Relaxed structures: I4/mmm TiAl3(101) on Fm-3m Cu(110)

2 cells of TiAl3(101) on 4 of Cu(110), with [11-1] along [1-10]; the film is strained by +3.0% and −2.1% in the plane and +0.2% along its normal. The learned potential PET-MAD placed the film on the substrate, for up to three pairs of terminations. DFT then relaxed up to 6 Å on each side of the interface, with the rest of the substrate held and the rest of the film rigid, and the same atoms of each slab alone.

The interface (24 Al, 40 Cu and 8 Ti atoms), relaxed in r2SCAN+rVV10:
72
Lattice="-5.0479 0 0 -2.5239 -7.1388 0 0 0 38.4" pbc="T T F"
Cu -6.306 -5.356 6.637
Cu -3.782 -5.356 6.637
Cu -3.782 -1.787 6.637
Cu -1.258 -1.787 6.637
Cu -5.044 -3.571 7.772
Cu -2.52 -3.571 7.772
Cu -5.044 -0.002 7.772
Cu -2.52 -0.002 7.772
Cu -6.305 -5.354 9.069
Cu -3.781 -5.354 9.069
Cu -3.781 -1.784 9.069
Cu -1.257 -1.784 9.069
Cu -5.046 -3.57 10.304
Cu -2.523 -3.57 10.304
Cu -5.046 0 10.304
Cu -2.523 0 10.304
Cu -6.31 -5.354 11.543
Cu -3.786 -5.354 11.543
Cu -3.786 -1.785 11.543
Cu -1.262 -1.785 11.543
Cu -5.052 -7.135 12.832
Cu -2.529 -7.135 12.79
Cu -5.047 -3.575 12.805
Cu -2.527 -3.577 12.817
Cu -6.317 -5.355 14.082
Cu -3.796 -5.36 14.104
Cu -3.783 -1.787 14.063
Cu -1.278 -1.79 14.074
Cu -2.527 -7.121 15.261
Cu -5.069 -3.59 15.296
Cu -2.553 -3.629 15.349
Cu -5.05 -7.073 15.392
Cu -3.766 -1.794 16.505
Cu -1.387 -1.81 16.532
Cu -6.311 -5.338 16.67
Cu -3.784 -5.332 16.799
Cu -0.09 -0.236 17.63
Cu -5.083 -3.394 17.732
Cu -2.436 -3.555 18.001
Cu -5.137 -7.002 18.101
Al -2.216 -5.671 19.104
Al -3.676 -1.904 19.076
Ti -4.697 -4.655 19.807
Ti -1.031 -1.114 19.839
Al -2.173 -3.572 20.68
Al -5.91 -7.131 20.773
Al -3.374 -6.134 21.596
Al -4.664 -2.561 21.587
Al -5.857 -5.054 22.46
Al -2.066 -1.525 22.473
Ti -3.278 -4.05 23.324
Ti -4.535 -0.48 23.343
Al -4.48 -6.584 24.206
Al -5.738 -3.018 24.217
Al -6.944 -5.541 25.082
Al -3.158 -1.972 25.082
Al -4.377 -4.498 25.956
Al -0.591 -0.928 25.956
Ti -5.584 -7.032 26.831
Ti -1.798 -3.462 26.831
Al -3.004 -6.002 27.691
Al -4.266 -2.432 27.691
Al -5.464 -4.951 28.555
Al -1.678 -1.381 28.555
Al -2.889 -3.907 29.398
Al -4.151 -0.338 29.398
Ti -4.111 -6.447 30.324
Ti -5.373 -2.878 30.324
Al -6.484 -5.394 31.165
Al -2.698 -1.825 31.165
Al -3.665 -4.225 31.902
Al -4.927 -0.655 31.902

The strained slab of I4/mmm TiAl3(101) alone (24 Al and 8 Ti atoms), relaxed in r2SCAN+rVV10:
32
Lattice="-5.0479 0 0 -2.5239 -7.1388 0 0 0 25.92" pbc="T T F"
Al -2.385 -5.726 6.498
Al -3.647 -2.157 6.498
Ti -4.757 -4.615 7.267
Ti -0.971 -1.046 7.267
Al -2.185 -3.606 8.124
Al -3.447 -0.037 8.123
Al -3.412 -6.134 9.043
Al -4.674 -2.565 9.043
Al -5.87 -5.079 9.909
Al -2.084 -1.509 9.909
Ti -3.292 -4.054 10.801
Ti -4.554 -0.484 10.801
Al -4.5 -6.593 11.672
Al -5.762 -3.024 11.672
Al -6.964 -5.546 12.544
Al -3.178 -1.977 12.544
Al -4.397 -4.502 13.419
Al -0.611 -0.933 13.419
Ti -5.604 -7.036 14.293
Ti -1.818 -3.467 14.293
Al -3.024 -6.006 15.154
Al -4.286 -2.437 15.154
Al -5.484 -4.956 16.018
Al -1.698 -1.386 16.018
Al -2.909 -3.912 16.861
Al -4.171 -0.343 16.861
Ti -4.131 -6.452 17.787
Ti -5.393 -2.882 17.787
Al -6.504 -5.399 18.628
Al -2.718 -1.83 18.628
Al -3.685 -4.229 19.365
Al -4.947 -0.66 19.365

The interface (24 Al, 40 Cu and 8 Ti atoms), relaxed in r2SCAN+rVV10:
72
Lattice="-5.0479 0 0 -2.5239 -7.1388 0 0 0 38.4" pbc="T T F"
Cu -6.306 -5.356 6.588
Cu -3.782 -5.356 6.588
Cu -3.782 -1.787 6.588
Cu -1.258 -1.787 6.588
Cu -5.044 -3.571 7.723
Cu -2.52 -3.571 7.723
Cu -5.044 -0.002 7.723
Cu -2.52 -0.002 7.723
Cu -6.305 -5.354 9.021
Cu -3.781 -5.354 9.021
Cu -3.781 -1.784 9.021
Cu -1.257 -1.784 9.021
Cu -5.046 -3.57 10.256
Cu -2.523 -3.57 10.256
Cu -5.046 0 10.256
Cu -2.523 0 10.256
Cu -6.31 -5.354 11.494
Cu -3.786 -5.354 11.494
Cu -3.786 -1.785 11.494
Cu -1.262 -1.785 11.494
Cu -5.04 -3.574 12.78
Cu -2.528 -3.569 12.758
Cu -2.526 -0.001 12.761
Cu -0.004 0.001 12.776
Cu -6.31 -5.355 14.002
Cu -3.789 -5.356 14.04
Cu -3.789 -1.784 14.026
Cu -1.259 -1.789 14.007
Cu -2.531 -3.584 15.245
Cu -5.07 -3.561 15.323
Cu -5.044 -0.006 15.305
Cu -2.502 -0.006 15.256
Cu -6.295 -5.423 16.477
Cu -3.757 -1.813 16.541
Cu -1.228 -1.76 16.513
Cu -3.844 -5.288 16.597
Cu -2.302 -3.684 17.682
Cu -2.656 -0.079 17.764
Cu -2.707 -6.964 17.892
Cu -4.822 -3.361 18.031
Al -5.931 -5.386 19.002
Al -1.588 -1.818 18.968
Al -3.24 -4.384 19.807
Al -4.198 -0.942 19.776
Ti -4.242 -6.934 20.65
Ti -5.518 -3.384 20.761
Al -6.753 -5.919 21.536
Al -2.916 -2.362 21.563
Al -4.167 -4.893 22.445
Al -5.41 -1.29 22.428
Al -1.58 -3.841 23.307
Al -2.837 -0.26 23.288
Ti -2.784 -6.371 24.172
Ti -4.051 -2.798 24.176
Al -5.251 -5.344 25.055
Al -1.465 -1.774 25.055
Al -2.677 -4.295 25.926
Al -3.939 -0.725 25.926
Al -3.897 -6.82 26.801
Al -5.159 -3.251 26.801
Ti -6.365 -5.792 27.662
Ti -2.579 -2.222 27.662
Al -3.786 -4.764 28.54
Al -5.048 -1.194 28.54
Al -6.261 -3.718 29.384
Al -2.475 -0.149 29.384
Al -2.456 -6.252 30.316
Al -3.718 -2.683 30.316
Ti -4.907 -5.229 31.142
Ti -1.121 -1.659 31.142
Al -2.243 -4.131 31.928
Al -3.505 -0.561 31.928

The strained slab of I4/mmm TiAl3(101) alone (24 Al and 8 Ti atoms), relaxed in r2SCAN+rVV10:
32
Lattice="-5.0479 0 0 -2.5239 -7.1388 0 0 0 25.92" pbc="T T F"
Al -5.991 -5.617 6.527
Al -2.205 -2.048 6.527
Al -3.16 -4.447 7.244
Al -4.422 -0.877 7.244
Ti -4.274 -6.965 8.095
Ti -5.536 -3.396 8.095
Al -6.753 -5.935 9.039
Al -2.967 -2.365 9.039
Al -4.188 -4.898 9.869
Al -5.45 -1.329 9.869
Al -1.581 -3.84 10.748
Al -2.843 -0.271 10.748
Ti -2.791 -6.381 11.62
Ti -4.053 -2.812 11.62
Al -5.248 -5.349 12.496
Al -1.462 -1.78 12.496
Al -2.674 -4.3 13.367
Al -3.936 -0.731 13.367
Al -3.893 -6.826 14.242
Al -5.155 -3.256 14.242
Ti -6.362 -5.797 15.103
Ti -2.576 -2.228 15.103
Al -3.783 -4.769 15.981
Al -5.045 -1.2 15.981
Al -6.257 -3.723 16.825
Al -2.471 -0.154 16.825
Al -2.453 -6.258 17.757
Al -3.715 -2.689 17.757
Ti -4.904 -5.234 18.583
Ti -1.118 -1.665 18.583
Al -2.239 -4.136 19.369
Al -3.501 -0.567 19.369
